Relaxed surfaces of LaAg3O4 (Pm-3n)

Miller indices refer to the conventional cell with roughly a = 6.1 Å. A slab's termination, or an adsorbate's site, needn't be the most stable one. Unless it was free, the lattice is the bulk crystal's, which may come from another functional.

A (211) slab (30 Ag, 10 La and 40 O atoms), relaxed in r2SCAN:
80
Lattice="8.6489 0 0 0 10.5927 0 0 0 28.1236" pbc="T T F"
O 2.291 4.469 8.161
O 6.358 9.765 8.161
Ag 7.75 0.729 8.4
Ag 0.899 6.025 8.4
Ag 2.155 2.585 9.015
Ag 6.494 7.882 9.015
O 4.233 2.565 9.117
O 4.416 7.861 9.117
O 0.067 2.466 9.181
O 8.582 7.763 9.181
La 4.575 0.016 9.266
La 4.074 5.313 9.266
Ag 7.578 4.265 9.454
Ag 1.071 9.561 9.454
O 2.162 0.723 10.004
O 6.487 6.019 10.004
O 6.457 0.924 10.576
O 2.192 6.221 10.576
Ag 5.386 2.694 10.966
Ag 3.262 7.99 10.966
La 8.614 1.71 11.487
La 0.035 7.006 11.487
O 4.237 4.383 11.595
O 8.614 4.425 11.648
O 0.035 9.722 11.648
O 4.412 9.68 11.595
Ag 2.085 4.4 11.677
Ag 6.563 9.696 11.677
Ag 3.197 0.84 12.115
Ag 5.452 6.136 12.115
O 2.107 2.583 12.797
O 6.542 7.879 12.797
O 6.471 2.747 12.874
O 2.178 8.043 12.874
Ag 7.584 4.444 13.478
Ag 1.065 9.74 13.478
O 4.315 0.883 14.062
Ag 6.462 0.883 14.062
O 8.632 0.883 14.062
La 4.324 3.531 14.062
O 0.017 6.179 14.062
Ag 2.186 6.179 14.062
O 4.334 6.179 14.062
La 4.324 8.827 14.062
Ag 1.065 2.618 14.646
Ag 7.584 7.914 14.646
O 2.178 4.315 15.25
O 6.471 9.611 15.25
O 6.542 4.479 15.327
O 2.107 9.775 15.327
Ag 3.197 0.926 16.009
Ag 5.452 6.222 16.009
Ag 6.563 2.662 16.446
Ag 2.085 7.958 16.446
O 0.035 2.636 16.476
O 4.412 2.678 16.529
O 8.614 7.933 16.476
O 4.237 7.975 16.529
La 8.614 0.056 16.637
La 0.035 5.352 16.637
Ag 3.262 4.368 17.158
Ag 5.386 9.664 17.158
O 6.457 0.841 17.548
O 2.192 6.138 17.548
O 2.162 1.043 18.12
O 6.487 6.339 18.12
Ag 1.071 2.797 18.67
Ag 7.578 8.094 18.67
La 4.575 1.749 18.858
O 8.582 4.596 18.943
La 4.074 7.046 18.858
O 0.067 9.892 18.943
O 4.416 4.497 19.007
O 4.233 9.794 19.007
Ag 6.494 4.477 19.109
Ag 2.155 9.773 19.109
Ag 7.75 1.037 19.724
Ag 0.899 6.333 19.724
O 6.358 2.593 19.963
O 2.291 7.889 19.963

A (221) slab (36 Ag, 12 La and 48 O atoms), relaxed in r2SCAN with the first 37 atoms held:
96
Lattice="8.6489 0 0 4.3245 12.9734 0 0 0 27.8714" pbc="T T F"
O 2.162 1.441 11.897
O 6.487 1.441 11.897
O 4.324 7.928 11.897
Ag 6.487 7.928 11.897
O 8.649 7.928 11.897
La 8.649 2.883 12.407
Ag 9.73 6.126 12.407
Ag 11.892 12.613 12.407
O 2.162 4.324 12.916
O 6.487 4.324 12.916
O 4.324 10.811 12.916
Ag 6.487 10.811 12.916
O 8.649 10.811 12.916
Ag 5.406 2.523 13.426
La 4.324 5.766 13.426
Ag 3.243 9.009 13.426
Ag 2.162 0.721 13.936
O 4.324 0.721 13.936
O 8.649 0.721 13.936
O 6.487 7.207 13.936
O 10.811 7.207 13.936
Ag 7.568 5.406 14.445
La 8.649 8.649 14.445
Ag 9.73 11.892 14.445
Ag 2.162 3.604 14.955
O 4.324 3.604 14.955
O 8.649 3.604 14.955
O 6.487 10.09 14.955
O 10.811 10.09 14.955
Ag 7.568 1.802 15.465
Ag 5.406 8.289 15.465
La 4.324 11.532 15.465
O 2.162 0 15.974
O 6.487 0 15.974
Ag 2.162 6.487 15.974
O 4.324 6.487 15.974
O 8.649 6.487 15.974
O 5.383 5.585 7.592
O 2.094 2.885 7.985
Ag 2.979 1.012 8.341
La 3.943 4.273 8.46
Ag 5.862 7.204 8.605
Ag 10.761 12.397 8.788
O 1.934 5.699 8.872
O 8.622 12.407 8.961
O 4.154 12.008 9.086
Ag 7.654 10.546 9.196
Ag 9.579 3.922 9.292
La 8.936 7.283 9.55
Ag 6.535 2.275 9.746
O 6.575 8.791 9.711
O 10.767 8.687 9.848
O 4.454 2.25 9.938
O 8.615 2.289 10.03
Ag 0.985 0.39 10.309
Ag 3.282 6.898 10.289
La 4.328 10.199 10.362
Ag 6.409 5.115 10.681
O 8.544 5.101 10.677
O 4.267 5.072 10.957
O 6.39 11.635 10.97
O 10.748 11.509 11.052
La 4.329 0.061 11.268
Ag 9.726 9.748 11.416
Ag 3.297 3.226 11.463
Ag 5.392 4.704 16.363
Ag 7.662 11.189 16.453
La 4.409 1.336 16.561
O 6.373 2.946 16.813
O 8.581 9.215 16.913
Ag 10.802 9.309 17.048
O 4.325 9.433 17.009
O 2.232 2.783 17.088
Ag 7.467 7.481 17.4
Ag 1.078 1.009 17.547
La 8.664 4.205 17.695
O 6.416 5.75 17.793
O 2.293 5.537 17.931
O 4.474 12.094 17.851
O 8.986 11.949 18.082
Ag 11.051 12.108 18.174
Ag 3.345 3.851 18.518
Ag 5.465 10.395 18.461
La 4.162 7.115 18.565
O 8.482 2.155 18.731
O 4.291 1.999 18.885
O 6.413 8.599 18.899
Ag 6.437 2.017 19.079
O 10.741 8.457 19.124
La 8.527 9.934 19.266
Ag 3.142 0.291 19.502
Ag 9.529 6.804 19.541
O 8.444 5.086 19.786
O 4.347 5.177 19.763
O 6.772 11.279 19.781
Ag 6.401 4.95 19.976

A (111) slab (36 Ag, 12 La and 48 O atoms), relaxed in r2SCAN:
96
Lattice="8.6489 0 0 0 14.9804 0 0 0 26.2327" pbc="T T F"
La 8.467 0.017 8.15
O 1.868 14.084 8.526
Ag 3.065 0.819 8.642
O 8.39 2.326 8.638
Ag 7.703 11.746 8.596
O 6.631 13.57 8.595
Ag 6.311 2.435 8.69
Ag 3.27 4.457 8.745
Ag 2.189 9.904 8.671
Ag 7.523 8.075 8.756
O 0.035 9.885 8.845
O 4.236 2.561 8.896
O 4.248 10.343 8.858
O 1.902 6.02 8.971
O 6.801 6.122 9.021
La 4.457 12.419 9.633
La 8.647 4.928 9.701
Ag 5.333 9.325 10.38
Ag 1.109 13.187 10.438
Ag 0.947 1.865 10.529
Ag 5.424 5.667 10.499
Ag 2.243 7.393 10.47
Ag 6.373 14.913 10.512
O 4.339 7.448 10.569
O 6.408 11.142 10.622
O 2.166 11.405 10.592
O 4.263 14.973 10.6
O 8.535 14.955 10.565
O 6.371 3.835 10.7
O 0.209 7.451 10.724
O 2.063 3.615 10.795
La 0.047 9.974 11.199
La 4.226 2.508 11.283
O 2.28 8.693 12.131
O 6.442 8.674 12.111
O 4.282 5.083 12.18
O 0.026 12.532 12.211
O 4.381 12.515 12.239
O 2.122 1.107 12.275
O 6.489 1.308 12.279
Ag 7.572 6.872 12.344
Ag 3.289 10.621 12.258
Ag 6.53 12.495 12.275
Ag 3.246 14.302 12.278
Ag 7.494 3.164 12.363
Ag 2.12 5 12.395
O 8.59 4.983 12.382
La 0 0 13.116
La 4.324 7.49 13.116
Ag 6.529 9.98 13.838
Ag 1.077 8.108 13.889
O 0.059 9.997 13.851
Ag 1.155 11.816 13.869
Ag 5.403 0.678 13.955
O 8.623 2.449 14.021
Ag 2.118 2.485 13.957
O 4.268 2.465 13.993
Ag 5.36 4.359 13.975
O 2.16 13.672 13.954
O 6.527 13.873 13.958
O 2.207 6.306 14.122
O 6.369 6.287 14.102
O 4.367 9.897 14.053
La 4.423 12.472 14.95
La 8.602 5.007 15.033
O 6.586 11.365 15.438
O 8.44 7.53 15.508
O 2.278 11.145 15.532
O 4.386 0.007 15.633
O 6.482 3.575 15.64
O 2.241 3.839 15.611
O 0.114 0.025 15.668
Ag 2.276 0.067 15.721
O 4.31 7.532 15.663
Ag 3.225 9.314 15.734
Ag 7.702 13.115 15.704
Ag 7.54 1.793 15.795
Ag 6.406 7.587 15.762
Ag 3.315 5.656 15.853
La 0.002 10.053 16.532
La 4.192 2.561 16.6
O 1.848 8.858 17.212
O 6.747 8.96 17.261
O 4.413 12.42 17.337
O 4.401 4.638 17.375
O 8.613 5.095 17.388
Ag 1.126 6.905 17.477
Ag 5.379 10.523 17.488
Ag 2.338 12.545 17.543
O 2.017 1.41 17.638
Ag 0.946 3.235 17.637
Ag 6.46 5.076 17.562
O 0.259 12.655 17.595
Ag 5.584 14.161 17.591
O 6.781 0.897 17.707
La 0.182 14.963 18.083

A (110) slab (18 Ag, 6 La and 24 O atoms), relaxed in r2SCAN:
48
Lattice="6.1157 0 0 0 8.6489 0 0 0 28.6134" pbc="T T F"
Ag 4.587 2.162 7.912
O 4.799 0.111 8.115
O 4.374 4.214 8.115
Ag 6.074 5.309 8.675
Ag 3.1 7.664 8.675
O 1.529 6.487 9.52
La 3.114 4.425 9.915
La 6.06 8.548 9.915
O 1.529 2.162 10.098
O 4.587 2.162 10.215
O 4.587 6.487 10.195
Ag 3.034 1.1 11.123
Ag 0.024 3.224 11.123
Ag 1.529 6.487 12.026
O 1.481 4.336 12.182
O 4.637 4.358 12.17
Ag 4.587 6.487 12.214
O 1.577 8.637 12.182
O 4.537 8.615 12.17
Ag 6.106 1.061 13.21
Ag 3.068 3.263 13.21
La 3.058 0 14.307
O 1.529 2.162 14.293
O 4.587 2.162 14.258
La 0 4.324 14.307
O 4.587 6.487 14.32
O 1.529 6.487 14.355
Ag 3.048 5.386 15.404
Ag 0.01 7.588 15.404
O 1.579 0.034 16.443
O 4.539 0.012 16.431
Ag 1.529 2.162 16.399
O 1.479 4.29 16.443
O 4.635 4.313 16.431
Ag 4.587 2.162 16.587
Ag 6.092 5.425 17.491
Ag 3.082 7.549 17.491
O 1.529 2.162 18.419
O 1.529 6.487 18.398
O 4.587 6.487 18.515
La 0.056 0.101 18.698
La 3.002 4.223 18.698
O 4.587 2.162 19.093
Ag 3.016 0.985 19.938
Ag 0.042 3.34 19.938
O 1.741 4.435 20.498
O 1.316 8.538 20.498
Ag 1.529 6.487 20.702
